Relaxed point defects in CaLa2S4 (I-42d)

Each is one defect in a periodic cell, named by the atoms that it adds and removes. Nearby atoms may have rearranged, and its site needn't be the most stable one. Unless it was free, the lattice is the bulk crystal's, which may come from another functional.

One S vacancy (Ca8La16S31, charge +2), loosely relaxed in r2SCAN+rVV10:
55
Lattice="-8.6457 8.6457 0 8.6457 8.6457 0 0 8.6457 -8.7061" pbc="T T T"
Ca -0.005 17.261 -8.665
S 2.774 16.644 -8.255
S -2.758 17.942 -8.272
S 5.862 17.933 -8.259
S -5.907 16.679 -8.21
La -5.312 19.462 -7.748
La -3.207 15.149 -7.643
La 5.449 15.145 -7.637
La 3.183 19.44 -7.646
S -2.769 12.346 -6.99
S -5.86 13.58 -6.991
S 2.787 13.589 -7.004
S -2.744 20.991 -7
Ca -0.012 13.123 -6.594
Ca 0.014 21.619 -6.512
S -0.635 15.784 -6.079
S -0.51 7.466 -6.048
S 0.601 18.859 -6.04
La -2.283 9.794 -5.44
La -6.368 16.037 -5.415
La 2.18 16.164 -5.443
La -2.189 18.438 -5.434
S 3.338 10.2 -4.978
S -4.982 10.174 -4.82
S 4.991 15.733 -4.837
S -3.629 15.761 -4.796
Ca -4.31 12.955 -4.364
Ca 4.285 12.955 -4.387
S -1.465 12.283 -3.984
S 7.078 12.35 -3.896
S -7.105 13.578 -3.902
S 1.544 13.585 -3.906
La -1.1 6.51 -3.275
La -1.098 15.112 -3.272
La -7.555 10.802 -3.231
La 1.1 10.797 -3.146
S -1.551 9.295 -2.65
S 1.567 8.001 -2.641
S 1.549 16.652 -2.638
S -1.553 17.923 -2.648
Ca -4.316 8.618 -2.189
Ca 4.338 8.612 -2.125
S -4.959 11.429 -1.798
S 3.697 11.388 -1.758
S -3.685 5.874 -1.726
S -3.669 14.492 -1.739
La 2.178 5.462 -1.093
La -2.146 11.848 -1.121
La 6.487 11.827 -1.08
La 2.183 14.106 -1.095
S -0.621 5.845 -0.467
S 0.643 11.405 -0.443
S -0.632 14.475 -0.43
S 0.614 2.631 -0.173
Ca -0.031 17.189 -0.14

One S vacancy (Ca8La16S31, charge +1, atomic moments summing to 0.3 μB), relaxed in r2SCAN+rVV10:
55
Lattice="-8.6457 8.6457 0 8.6457 8.6457 0 0 8.6457 -8.7061" pbc="T T T"
Ca -0.003 17.281 -8.685
S -2.768 17.926 -8.258
S 5.88 17.925 -8.256
S -5.916 16.685 -8.211
S 2.771 16.653 -8.249
La -5.35 19.464 -7.707
La -3.197 15.13 -7.632
La 5.45 15.136 -7.625
La 3.198 19.445 -7.638
S -2.761 12.341 -6.994
S -5.869 13.588 -6.993
S 2.776 13.586 -6.993
S -2.749 20.988 -6.992
Ca -0.008 13.035 -6.552
Ca 0.005 21.631 -6.521
S -0.56 7.317 -6.075
S -0.631 15.759 -6.084
S 0.612 18.861 -6.054
La -2.19 9.795 -5.446
La -6.418 16.078 -5.418
La 2.169 16.163 -5.447
La -2.185 18.429 -5.434
S 3.506 10.201 -4.914
S -4.954 10.19 -4.828
S -3.656 15.748 -4.808
S 4.974 15.738 -4.833
Ca -4.313 12.953 -4.356
Ca 4.302 12.96 -4.372
S -1.531 12.322 -3.923
S 7.084 12.346 -3.892
S -7.099 13.579 -3.895
S 1.548 13.587 -3.906
La -1.112 6.504 -3.28
La -1.116 15.115 -3.285
La -7.539 10.796 -3.247
La 1.102 10.798 -3.228
S 1.558 8.002 -2.644
S -1.555 9.284 -2.644
S 1.556 16.651 -2.641
S -1.558 17.922 -2.645
Ca -4.316 8.64 -2.201
Ca 4.322 8.636 -2.146
S -4.966 11.431 -1.766
S -3.694 5.89 -1.722
S 3.7 11.405 -1.741
S -3.686 14.521 -1.724
La 2.17 5.457 -1.083
La -2.146 11.844 -1.108
La 6.485 11.838 -1.084
La 2.173 14.087 -1.095
S -0.622 5.86 -0.471
S 0.638 11.406 -0.467
S -0.632 14.492 -0.453
S 0.614 2.676 -0.275
Ca -0.022 17.217 -0.129

One Ca vacancy (Ca7La16S32, charge -2), relaxed in r2SCAN+rVV10:
55
Lattice="-8.6457 8.6457 0 8.6457 8.6457 0 0 8.6457 -8.7061" pbc="T T T"
S -5.761 16.631 -8.26
S 2.72 16.644 -8.266
S -2.72 17.931 -8.269
S 5.758 17.947 -8.268
La 3.109 10.77 -7.658
La 5.532 15.159 -7.653
La -3.202 15.145 -7.636
La 3.198 19.428 -7.637
S -2.747 12.356 -6.999
S -5.897 13.573 -6.993
S 2.784 13.599 -6.981
S -2.782 20.984 -6.989
Ca 0.013 12.983 -6.51
Ca -0.01 21.599 -6.521
S -0.637 7.042 -6.015
S 0.644 10.254 -6.014
S -0.637 15.733 -6.03
S 0.633 18.853 -6.033
La -2.121 9.761 -5.528
La -6.518 16.172 -5.523
La 2.174 16.151 -5.46
La -2.175 18.43 -5.461
S -4.92 10.213 -4.828
S 3.691 10.213 -4.836
S -3.718 15.731 -4.836
S 4.961 15.73 -4.843
Ca -4.321 12.971 -4.355
Ca 4.324 12.967 -4.357
S 7.083 12.332 -3.876
S -1.563 12.364 -3.886
S -7.08 13.57 -3.888
S 1.566 13.601 -3.877
La -1.131 6.466 -3.264
La 1.138 10.814 -3.254
La -7.53 10.768 -3.188
La -1.115 15.163 -3.189
S 1.564 8.006 -2.681
S -1.558 9.276 -2.683
S 1.609 16.648 -2.703
S -1.606 17.929 -2.702
Ca -4.305 8.632 -2.204
Ca 4.314 8.657 -2.201
S -3.691 5.863 -1.736
S -4.931 11.394 -1.715
S 3.69 11.431 -1.727
S -3.715 14.542 -1.719
La 2.143 5.444 -1.08
La 6.519 11.748 -1.059
La -2.142 11.842 -1.082
La 2.132 14.181 -1.056
S 0.658 2.887 -0.454
S -0.64 5.929 -0.452
S 0.642 11.369 -0.452
S -0.656 14.408 -0.451
Ca -0.001 8.648 -0.004

One La vacancy (Ca8La15S32, charge -3), loosely relaxed in r2SCAN+rVV10:
55
Lattice="-8.6457 8.6457 0 8.6457 8.6457 0 0 8.6457 -8.7061" pbc="T T T"
Ca -8.51 17.365 -8.651
S -5.806 16.588 -8.273
S 2.778 16.689 -8.279
S -2.635 17.849 -8.272
S 5.918 17.925 -8.276
La -3.162 15.121 -7.622
La 5.485 15.151 -7.613
La 3.169 19.448 -7.619
S -2.724 12.339 -6.983
S -5.864 13.566 -6.972
S 2.846 13.673 -6.971
S -2.64 21.062 -6.975
Ca 0.141 12.895 -6.587
Ca 0.038 21.638 -6.505
S -0.593 7.098 -6.055
S -0.599 15.669 -6.056
S 0.574 18.832 -6.075
S 0.549 10.19 -5.995
La 2.184 16.155 -5.474
La -6.435 16.316 -5.509
La -2.302 18.467 -5.512
La -2.188 9.756 -5.445
S -4.985 10.179 -4.867
S -3.697 15.699 -4.838
S 4.975 15.73 -4.812
S 3.651 10.166 -4.69
Ca 4.264 12.917 -4.545
Ca -4.36 12.939 -4.33
S 7.057 12.354 -3.895
S -7.107 13.618 -3.909
S 1.554 13.591 -3.886
S -1.597 12.335 -3.831
La -1.098 6.479 -3.269
La -1.128 15.125 -3.265
La 1.094 19.455 -3.283
La 1.085 10.809 -3.245
S -1.594 9.255 -2.651
S 1.56 16.669 -2.662
S -1.596 17.918 -2.712
S 1.536 8 -2.635
Ca 4.292 8.67 -2.21
Ca -4.375 8.691 -1.992
S -5 11.449 -1.838
S -3.675 5.884 -1.724
S 3.669 11.43 -1.663
S -3.705 14.554 -1.697
La 6.47 11.849 -1.108
La 2.177 14.105 -1.073
La 2.2 5.292 -1.031
La -2.297 11.783 -1.032
S 0.553 2.774 -0.544
S -0.599 5.871 -0.472
S 0.581 11.43 -0.46
S -0.602 14.589 -0.469
Ca 0.032 8.618 -0.026

One interstitial S atom (Ca8La16S33, charge -2), loosely relaxed in r2SCAN+rVV10:
57
Lattice="-8.6457 8.6457 0 8.6457 8.6457 0 0 8.6457 -8.7061" pbc="T T T"
Ca -0.005 17.294 -8.689
S -5.924 16.637 -8.248
S 5.903 17.958 -8.25
S 2.82 16.675 -8.104
S -2.831 17.915 -8.104
La 3.175 10.818 -7.613
La 5.474 15.118 -7.613
La -3.243 15.152 -7.609
La 3.236 19.433 -7.605
S -2.766 12.382 -7.01
S -5.874 13.56 -7.007
S 2.787 13.617 -6.999
S -2.788 20.97 -6.998
Ca -0.009 13.092 -6.618
Ca 0.012 21.497 -6.612
S 0.667 10.542 -6.36
S 7.963 15.411 -6.348
S -0.635 15.78 -6.067
S 0.631 18.809 -6.078
La -2.111 9.86 -5.443
La -6.509 16.069 -5.425
La 2.18 16.152 -5.411
La -2.178 18.429 -5.41
S -4.944 10.207 -4.798
S 3.688 10.201 -4.807
S -3.687 15.72 -4.799
S 4.953 15.722 -4.799
S 0.01 8.642 -4.363
Ca 4.315 12.964 -4.38
Ca -4.326 12.966 -4.325
S -1.566 12.339 -3.902
S 7.077 12.343 -3.91
S -7.088 13.602 -3.912
S 1.566 13.598 -3.911
La -1.21 6.525 -3.281
La -7.511 10.824 -3.302
La 1.209 10.768 -3.275
La -1.134 15.111 -3.296
S 1.517 16.661 -2.641
S -1.516 17.925 -2.636
S 1.883 7.967 -2.358
S -1.877 9.321 -2.353
Ca -4.436 8.63 -2.11
Ca 4.44 8.653 -2.092
S -3.731 5.867 -1.701
S -4.966 11.43 -1.71
S 3.728 11.411 -1.7
S -3.678 14.505 -1.71
La 2.173 5.466 -1.1
La -2.171 11.818 -1.095
La 6.506 11.878 -1.103
La 2.142 14.063 -1.104
S 0.622 2.828 -0.617
S -0.614 14.472 -0.6
S -0.66 5.917 -0.461
S 0.664 11.385 -0.466
Ca -0.008 17.297 -0.018

One interstitial Ca atom (Ca9La16S32, charge +2), loosely relaxed in r2SCAN+rVV10:
57
Lattice="-8.6457 8.6457 0 8.6457 8.6457 0 0 8.6457 -8.7061" pbc="T T T"
Ca 0.036 17.255 -8.668
S 5.859 17.878 -8.37
S 2.793 16.624 -8.298
S -5.861 16.657 -8.252
S -2.724 17.962 -8.209
La 5.392 15.131 -7.657
La -3.143 15.162 -7.678
La 3.197 19.424 -7.719
La 3.158 10.8 -7.467
S -2.801 12.333 -7.072
S -5.931 13.627 -7.101
S 2.788 13.612 -7.012
S -2.754 21.037 -6.842
Ca 0.015 12.994 -6.635
Ca 0.066 21.637 -6.379
S -0.639 7.092 -6.105
S 0.658 10.175 -6.102
S -0.623 15.742 -6.096
S 0.651 18.846 -6.074
La -2.071 9.65 -5.698
La 2.118 7.598 -5.464
La 2.159 16.143 -5.46
La -2.137 18.416 -5.414
S -4.955 10.266 -4.913
Ca -4.525 13.261 -4.895
S -3.684 15.811 -4.879
S 4.957 15.771 -4.865
S 3.703 10.187 -4.741
Ca 4.347 12.986 -4.316
S -1.328 12.407 -4.147
S 7.142 12.355 -3.876
S -7.084 13.611 -3.929
S 1.62 13.628 -3.927
La -1.153 6.517 -3.275
La -7.556 10.798 -3.251
La 1.125 10.839 -3.298
La -1.12 15.106 -3.303
Ca -3.374 11.279 -3.206
S 1.491 8.031 -2.653
S -1.674 9.344 -2.666
S 1.549 16.661 -2.657
S -1.544 17.897 -2.652
Ca 4.311 8.616 -2.234
Ca -4.414 8.493 -1.956
S 3.682 11.417 -1.756
S -3.667 14.288 -1.83
S -3.685 5.848 -1.742
S -5.132 11.272 -1.443
La 2.148 5.415 -1.11
La 6.471 11.839 -1.135
La 2.143 14.083 -1.14
La -1.973 11.923 -0.692
S -0.632 5.899 -0.494
S 0.69 11.383 -0.459
S -0.634 14.517 -0.453
S 0.564 2.782 -0.446
Ca 0.03 17.275 -0.111

One interstitial Ca atom (Ca9La16S32, charge +1, atomic moments summing to 0.5 μB), loosely relaxed in r2SCAN+rVV10:
57
Lattice="-8.6457 8.6457 0 8.6457 8.6457 0 0 8.6457 -8.7061" pbc="T T T"
Ca 0.03 17.269 -8.688
S 5.848 17.876 -8.376
S 2.777 16.629 -8.293
S -5.872 16.657 -8.251
S -2.729 17.963 -8.224
La 5.404 15.09 -7.687
La -3.143 15.171 -7.686
La 3.202 19.427 -7.713
La 3.142 10.798 -7.478
S -2.805 12.344 -7.072
S -5.934 13.625 -7.088
S 2.771 13.608 -7.02
S -2.756 21.021 -6.776
Ca 0.004 12.985 -6.633
Ca 0.062 21.618 -6.376
S -0.638 7.055 -6.116
S 0.642 10.163 -6.104
S -0.622 15.744 -6.1
S 0.657 18.841 -6.078
La -2.103 9.579 -5.671
La 2.107 7.598 -5.464
La 2.162 16.138 -5.46
La -2.138 18.422 -5.423
S -4.953 10.29 -4.893
Ca -4.514 13.252 -4.879
S 4.949 15.745 -4.864
S -3.693 15.818 -4.896
S 3.697 10.195 -4.747
Ca 4.353 12.979 -4.319
S -1.306 12.44 -4.155
S 7.156 12.35 -3.854
S -7.074 13.61 -3.923
S 1.635 13.627 -3.92
La -1.132 6.513 -3.271
La -7.541 10.8 -3.252
La 1.099 10.838 -3.3
La -1.121 15.119 -3.304
Ca -3.295 11.268 -3.191
S 1.511 8.034 -2.653
S -1.645 9.304 -2.707
S 1.561 16.664 -2.655
S -1.542 17.906 -2.658
Ca 4.319 8.621 -2.219
Ca -4.399 8.501 -1.961
S -3.678 14.332 -1.863
S 3.669 11.416 -1.759
S -3.684 5.843 -1.742
S -5.107 11.283 -1.452
La 2.16 5.429 -1.106
La 6.465 11.834 -1.129
La 2.144 14.072 -1.132
La -2.056 12 -0.662
S -0.623 5.897 -0.483
S 0.655 11.394 -0.475
S -0.621 14.542 -0.473
S 0.569 2.78 -0.448
Ca 0.017 17.28 -0.102

One interstitial La atom (Ca8La17S32, charge +3), loosely relaxed in r2SCAN+rVV10:
57
Lattice="-8.6457 8.6457 0 8.6457 8.6457 0 0 8.6457 -8.7061" pbc="T T T"
Ca 0.064 17.231 -8.591
S 5.845 17.876 -8.375
S 2.812 16.604 -8.319
S -5.871 16.681 -8.276
S -2.699 17.931 -8.245
La 5.369 15.054 -7.745
La -3.157 15.175 -7.654
La 3.21 19.414 -7.626
La 3.202 10.813 -7.548
S -5.952 13.648 -7.12
S 2.793 13.583 -7.075
S -2.746 21.01 -6.906
S -2.843 12.302 -6.634
Ca 0.034 12.964 -6.503
Ca 0.05 21.603 -6.433
S -0.628 7.018 -6.144
S 0.637 10.195 -6.07
S -0.631 15.722 -6.086
S 0.652 18.831 -6.068
La -2.039 9.39 -5.738
La 2.033 7.726 -5.515
La 2.174 16.063 -5.474
La -2.142 18.465 -5.444
S -5.027 9.92 -4.898
S 5.009 15.651 -4.923
S -3.69 15.984 -4.918
S 3.695 10.231 -4.774
Ca -4.825 13.681 -4.783
Ca 4.407 12.955 -4.351
S 1.796 13.639 -3.965
S -7.268 13.616 -3.892
S 7.1 12.33 -3.822
La -3.358 11.547 -3.651
S -0.94 12.491 -3.69
La -1.092 15.24 -3.283
La 1.044 19.398 -3.254
La -1.182 6.48 -3.237
La 1.276 10.839 -3.236
S -1.811 9.412 -2.769
S 1.439 8.025 -2.649
S 1.51 16.639 -2.649
S -1.572 17.971 -2.623
Ca 4.3 8.644 -2.227
Ca -4.425 8.5 -2.046
S -3.713 14.277 -2.003
S -3.682 5.842 -1.71
S 3.731 11.41 -1.679
S -5.044 11.256 -1.586
La 2.136 14.086 -1.159
La 2.092 5.417 -1.108
La 6.48 11.857 -1.055
La -1.927 11.856 -0.791
S -0.671 14.522 -0.476
S 0.605 2.772 -0.441
S -0.665 5.854 -0.439
S 0.717 11.353 -0.408
Ca 0.029 17.276 -0.149

One interstitial La atom (Ca8La17S32, charge +2, atomic moments summing to 0.5 μB), loosely relaxed in r2SCAN+rVV10:
57
Lattice="-8.6457 8.6457 0 8.6457 8.6457 0 0 8.6457 -8.7061" pbc="T T T"
Ca 0.05 17.24 -8.613
S 5.829 17.874 -8.414
S 2.796 16.605 -8.304
S -5.875 16.667 -8.265
S -2.707 17.925 -8.249
La 5.388 15.069 -7.733
La -3.154 15.16 -7.657
La 3.181 10.801 -7.552
La 3.21 19.41 -7.644
S -5.952 13.635 -7.112
S 2.783 13.574 -7.077
S -2.749 21.002 -6.905
S -2.825 12.302 -6.663
Ca 0.022 12.954 -6.49
Ca 0.043 21.595 -6.427
S -0.617 6.99 -6.139
S 0.641 10.193 -6.068
S -0.632 15.718 -6.084
S 0.643 18.83 -6.074
La -2.07 9.394 -5.732
La 2.025 7.702 -5.503
La 2.169 16.058 -5.467
La -2.139 18.462 -5.449
S -5.049 9.934 -4.905
S 4.992 15.644 -4.921
S -3.695 15.981 -4.923
S 3.704 10.239 -4.778
Ca -4.783 13.644 -4.78
Ca 4.417 12.959 -4.355
S 1.809 13.63 -3.964
S -7.238 13.604 -3.892
S 7.109 12.334 -3.825
La -3.341 11.529 -3.65
S -0.928 12.521 -3.641
La -1.175 6.515 -3.261
La -1.129 15.254 -3.278
La 1.06 19.403 -3.254
La 1.256 10.817 -3.244
S -1.769 9.378 -2.788
S 1.462 8.012 -2.641
S 1.511 16.637 -2.641
S -1.567 17.986 -2.631
Ca 4.298 8.652 -2.218
Ca -4.407 8.525 -2.039
S -3.714 14.33 -1.98
S -3.683 5.853 -1.709
S 3.719 11.423 -1.691
S -5.044 11.261 -1.563
La 2.142 14.085 -1.159
La 2.108 5.413 -1.11
La -2.172 3.222 -1.05
La -1.955 11.87 -0.802
S -0.661 14.533 -0.485
S 0.595 2.771 -0.44
S -0.656 5.866 -0.446
S 0.704 11.357 -0.418
Ca 0.02 17.279 -0.129

S in place of one Ca atom (Ca7La16S33, charge +2), relaxed in r2SCAN+rVV10:
56
Lattice="-8.6457 8.6457 0 8.6457 8.6457 0 0 8.6457 -8.7061" pbc="T T T"
Ca 0.028 17.328 -8.688
S -5.77 16.614 -8.259
S 2.949 16.764 -8.276
S -2.757 17.901 -8.289
S 6.377 17.667 -8.233
S 8.225 16.687 -8.086
La 3.073 10.759 -7.664
La 5.277 15.007 -7.597
La -3.175 15.112 -7.628
La 3.062 19.584 -7.598
S -2.813 12.195 -7.096
S 2.752 13.618 -7.004
S -5.903 13.662 -6.964
S -2.763 20.973 -7.045
Ca -0.011 12.944 -6.572
Ca -0.001 21.55 -6.473
S -0.649 7.149 -6.192
S -0.613 15.741 -6.099
S 0.613 18.844 -6.11
S 0.598 10.188 -6.011
La 2.195 16.19 -5.465
La -2.196 18.438 -5.495
La -6.382 16.208 -5.444
La -2.202 9.857 -5.343
S -4.981 10.226 -4.84
S 3.676 10.219 -4.836
S -3.666 15.723 -4.828
S 5.024 15.752 -4.823
Ca 4.329 12.964 -4.359
Ca -4.365 12.982 -4.34
S 7.106 12.389 -3.953
S -1.582 12.377 -3.897
S -7.148 13.646 -3.932
S 1.573 13.61 -3.901
La -1.072 15.185 -3.335
La -1.086 6.499 -3.163
La -7.563 10.761 -3.213
La 1.128 10.857 -3.25
S 1.594 16.646 -2.712
S -1.598 17.938 -2.727
S 1.544 8.036 -2.635
S -1.537 9.284 -2.624
Ca 4.312 8.624 -2.299
Ca -4.337 8.623 -2.175
S -3.635 5.847 -1.751
S -5.016 11.403 -1.757
S 3.727 11.347 -1.659
S -3.625 14.505 -1.709
La 6.545 11.832 -1.165
La 2.159 5.439 -1.128
La -2.278 11.728 -1.142
La 2.264 14.184 -1.127
S 0.635 2.88 -0.453
S -0.618 5.936 -0.458
S 0.536 11.701 -0.489
S -0.531 14.78 -0.318

S in place of one Ca atom (Ca7La16S33, charge +4), loosely relaxed in r2SCAN+rVV10:
56
Lattice="-8.6457 8.6457 0 8.6457 8.6457 0 0 8.6457 -8.7061" pbc="T T T"
S 2.979 16.773 -8.372
S -5.806 16.61 -8.295
S 6.375 17.652 -8.256
S -2.788 17.911 -8.296
S 8.213 16.667 -8.108
La 3.066 10.768 -7.656
La 5.285 14.996 -7.596
La -3.153 15.131 -7.61
La 3.08 19.562 -7.584
S -2.834 12.173 -7.099
S -2.792 20.968 -7.038
S 2.694 13.621 -6.917
S -5.87 13.629 -6.826
Ca -0.084 12.932 -6.714
Ca -0.039 21.556 -6.484
S -0.671 7.155 -6.2
S -0.622 15.746 -6.101
S 0.613 18.851 -6.123
S 0.607 10.211 -5.998
La 2.207 16.306 -5.683
La -6.402 16.232 -5.462
La -2.202 18.437 -5.496
La -2.19 9.842 -5.356
S -5.006 10.197 -4.81
S 3.665 10.258 -4.809
S -3.697 15.755 -4.821
S 4.998 15.777 -4.833
Ca 4.399 13.009 -4.354
Ca -4.35 12.972 -4.315
S 7.122 12.382 -3.96
S -1.46 12.374 -3.914
S -7.157 13.644 -3.885
S 1.642 14.2 -3.727
La -7.555 10.85 -3.261
La -1.217 15.172 -3.345
La -1.089 6.5 -3.166
La 1.139 10.811 -3.228
S 1.605 16.098 -2.804
S 1.532 8.056 -2.655
S -1.482 17.942 -2.73
S -1.524 9.296 -2.621
Ca 4.332 8.643 -2.319
Ca -4.271 8.581 -2.163
S -5.023 11.365 -1.769
S -3.636 5.828 -1.738
S 3.696 11.38 -1.674
S -3.647 14.483 -1.715
La 6.541 11.824 -1.172
La 2.159 5.426 -1.097
La -2.284 11.74 -1.142
La 2.33 14.061 -0.866
S 0.636 2.86 -0.486
S -0.624 5.927 -0.46
S 0.541 11.678 -0.476
S -0.531 14.749 -0.323
Ca -0.021 8.695 -0.012

S in place of one Ca atom (Ca7La16S33, charge -2), loosely relaxed in r2SCAN+rVV10:
56
Lattice="-8.6457 8.6457 0 8.6457 8.6457 0 0 8.6457 -8.7061" pbc="T T T"
Ca 0.002 17.299 -8.681
S 2.721 16.659 -8.26
S -2.727 17.93 -8.271
S -5.748 16.626 -8.244
S 5.644 18.079 -8.218
La 5.585 15.229 -7.653
La 3.071 10.768 -7.634
La -3.183 15.17 -7.584
La 3.158 19.466 -7.598
S -2.739 12.404 -6.964
S -5.89 13.595 -6.962
S 2.765 13.597 -6.969
S -2.803 20.999 -6.984
Ca 0.01 13.003 -6.486
Ca 0.006 21.583 -6.375
S 0.623 10.256 -6
S -0.642 15.757 -5.996
S 0.63 18.85 -6.01
S -0.618 7.019 -5.948
La -2.142 9.798 -5.505
La -6.512 16.182 -5.501
La 2.185 16.155 -5.465
La -2.195 18.471 -5.475
S -4.924 10.245 -4.808
S 3.672 10.225 -4.817
S -3.713 15.756 -4.788
S 4.966 15.75 -4.832
Ca 4.332 12.982 -4.412
Ca -4.311 12.996 -4.338
S -1.557 12.375 -3.851
S 7.081 12.387 -3.879
S -7.067 13.576 -3.852
S 1.581 13.615 -3.865
La -1.111 6.49 -3.221
La -7.545 10.77 -3.166
La 1.126 10.837 -3.242
La -1.094 15.209 -3.129
S -1.645 18.039 -2.763
S 1.571 8.026 -2.659
S -1.557 9.286 -2.67
S 1.668 16.663 -2.727
Ca -4.296 8.643 -2.204
Ca 4.316 8.678 -2.172
S -3.628 5.888 -1.719
S -4.975 11.371 -1.695
S 3.678 11.467 -1.708
S -3.679 14.488 -1.682
La 2.151 5.448 -1.05
La -2.221 11.774 -1.086
La 2.277 14.177 -1.084
La 6.512 11.802 -1.048
S -0.851 16.124 -0.476
S 0.638 2.892 -0.435
S -0.622 5.942 -0.408
S 0.604 11.387 -0.443
S -0.461 14.103 -0.347

S in place of one Ca atom (Ca7La16S33, charge -4), loosely relaxed in r2SCAN+rVV10:
56
Lattice="-8.6457 8.6457 0 8.6457 8.6457 0 0 8.6457 -8.7061" pbc="T T T"
Ca -0.028 17.406 -8.617
S 2.66 16.728 -8.285
S -2.743 17.931 -8.271
S -5.663 16.481 -8.247
S 5.637 17.834 -8.187
La 2.642 10.629 -7.854
La -3.149 15.097 -7.684
La 5.594 15.073 -7.62
La 3.2 19.439 -7.628
S -2.692 12.307 -7.015
S -5.894 13.524 -6.971
S 2.896 13.613 -6.981
S -2.645 20.992 -6.916
Ca 0.046 13.044 -6.439
Ca 0.045 21.56 -6.381
S -0.609 7.015 -5.99
S -0.637 15.725 -5.983
S 0.632 18.838 -5.965
S 0.526 10.304 -5.923
La -2.168 9.722 -5.494
La -6.49 16.126 -5.524
La 2.205 16.119 -5.516
La -2.225 18.436 -5.516
S 3.618 10.195 -4.939
S -3.74 15.634 -4.873
S -4.93 10.188 -4.826
S 4.984 15.696 -4.839
Ca 4.344 12.897 -4.351
Ca -4.366 12.924 -4.316
S 1.577 13.543 -3.903
S 7.085 12.262 -3.754
S -1.617 12.357 -3.84
S -7.084 13.562 -3.844
La -1.174 6.428 -3.223
La 1.133 10.821 -3.233
La -1.1 15.123 -3.164
La -7.58 10.673 -2.954
S -1.8 17.793 -2.857
S 1.724 16.52 -2.83
S 1.557 8.051 -2.747
S -1.56 9.278 -2.684
Ca 4.26 8.641 -2.269
Ca -4.289 8.591 -2.227
S -3.726 5.863 -1.763
S -4.938 11.322 -1.717
S 3.756 11.389 -1.716
S -3.692 14.532 -1.701
La 2.164 5.691 -1.075
La 2.15 14.144 -1.06
La -2.181 11.805 -1.031
La 6.75 11.346 -0.922
S -0.693 6.238 -0.476
S -8.337 9.45 -0.524
S 0.699 3.612 -0.359
S 0.649 11.387 -0.446
S -0.642 14.36 -0.45

S in place of one Ca atom (Ca7La16S33, charge +1, atomic moments summing to 0.7 μB), relaxed in r2SCAN+rVV10:
56
Lattice="-8.6457 8.6457 0 8.6457 8.6457 0 0 8.6457 -8.7061" pbc="T T T"
S 6.307 17.668 -8.377
S -5.744 16.625 -8.269
S -2.725 17.897 -8.29
S 2.941 16.757 -8.247
La 3.071 10.759 -7.649
La -3.191 15.114 -7.596
La 3.059 19.574 -7.578
La 5.388 15.025 -7.504
S -2.813 12.189 -7.055
S 2.779 13.611 -6.979
S -5.906 13.658 -6.954
S -2.73 20.966 -7.035
Ca -0.003 12.95 -6.56
Ca -0.005 21.624 -6.363
S -0.625 15.746 -6.074
S 0.619 18.859 -6.085
S 0.625 10.241 -5.99
S -0.67 7.035 -5.925
La -6.53 16.209 -5.488
La 2.187 16.186 -5.466
La -2.192 18.418 -5.538
La -2.114 9.73 -5.406
S -4.934 10.208 -4.841
S 3.692 10.214 -4.827
S -3.699 15.737 -4.811
S 4.938 15.74 -4.76
Ca 4.313 12.946 -4.334
Ca -4.34 12.971 -4.345
S 7.085 12.318 -3.909
S -1.574 12.361 -3.893
S -7.084 13.597 -3.864
S 1.564 13.61 -3.882
La -1.105 15.141 -3.335
La -1.11 6.467 -3.205
La -7.523 10.785 -3.216
La 1.132 10.848 -3.232
S -1.579 17.995 -2.759
S 1.588 16.646 -2.715
S 1.553 8.029 -2.611
S -1.541 9.283 -2.629
Ca 4.298 8.625 -2.266
Ca -4.328 8.619 -2.181
S -3.643 5.833 -1.715
S -4.992 11.392 -1.731
S 3.717 11.361 -1.651
S -3.613 14.528 -1.66
La -2.11 3.219 -1.109
La 2.175 5.454 -1.089
La -2.26 11.744 -1.136
La 2.245 14.196 -1.103
S 0.635 2.862 -0.454
S 0.543 11.713 -0.457
S -0.605 5.918 -0.406
S -0.551 14.836 -0.342
S -0.521 16.911 -0.31
Ca 0.044 8.667 -0.01

S in place of one Ca atom (Ca7La16S33, charge +3, atomic moments summing to 0.7 μB), loosely relaxed in r2SCAN+rVV10:
56
Lattice="-8.6457 8.6457 0 8.6457 8.6457 0 0 8.6457 -8.7061" pbc="T T T"
S 6.327 17.66 -8.39
S -5.802 16.623 -8.319
S 2.982 16.779 -8.344
S -2.771 17.907 -8.295
La 3.072 10.77 -7.638
La -3.169 15.129 -7.591
La 3.074 19.569 -7.568
La 5.387 15.029 -7.527
S -2.83 12.171 -7.071
S -2.768 20.971 -7.034
S 2.715 13.622 -6.912
S -5.876 13.634 -6.824
Ca -0.079 12.943 -6.695
Ca -0.042 21.62 -6.4
S -0.631 15.751 -6.087
S 0.62 18.862 -6.104
S -0.678 7.067 -5.954
S 0.633 10.277 -5.974
La 2.202 16.302 -5.676
La 2.122 7.592 -5.503
La -2.198 18.431 -5.522
La -2.117 9.733 -5.413
S -4.969 10.182 -4.814
S 3.68 10.253 -4.799
S -3.73 15.76 -4.813
S 4.92 15.762 -4.789
Ca -4.336 12.959 -4.315
Ca 4.389 12.99 -4.333
S 7.108 12.334 -3.93
S -1.471 12.358 -3.908
S -7.117 13.6 -3.838
S 1.628 14.175 -3.728
La -1.242 15.142 -3.35
La -1.109 6.477 -3.206
La -7.524 10.846 -3.25
La 1.146 10.805 -3.212
S 1.59 16.074 -2.81
S -1.467 17.958 -2.772
S 1.541 8.054 -2.639
S -1.53 9.298 -2.625
Ca 4.328 8.634 -2.296
Ca -4.263 8.575 -2.17
S -3.654 5.817 -1.712
S -5.004 11.35 -1.749
S 3.688 11.382 -1.665
S -3.64 14.489 -1.681
La 2.171 5.444 -1.077
La -2.27 11.747 -1.135
La 6.538 11.84 -1.142
La 2.303 14.062 -0.855
S 0.643 2.861 -0.476
S 0.54 11.674 -0.453
S -0.618 5.918 -0.424
S -0.551 14.813 -0.355
Ca -0.018 8.679 -0.033
S -0.443 16.861 -0.025
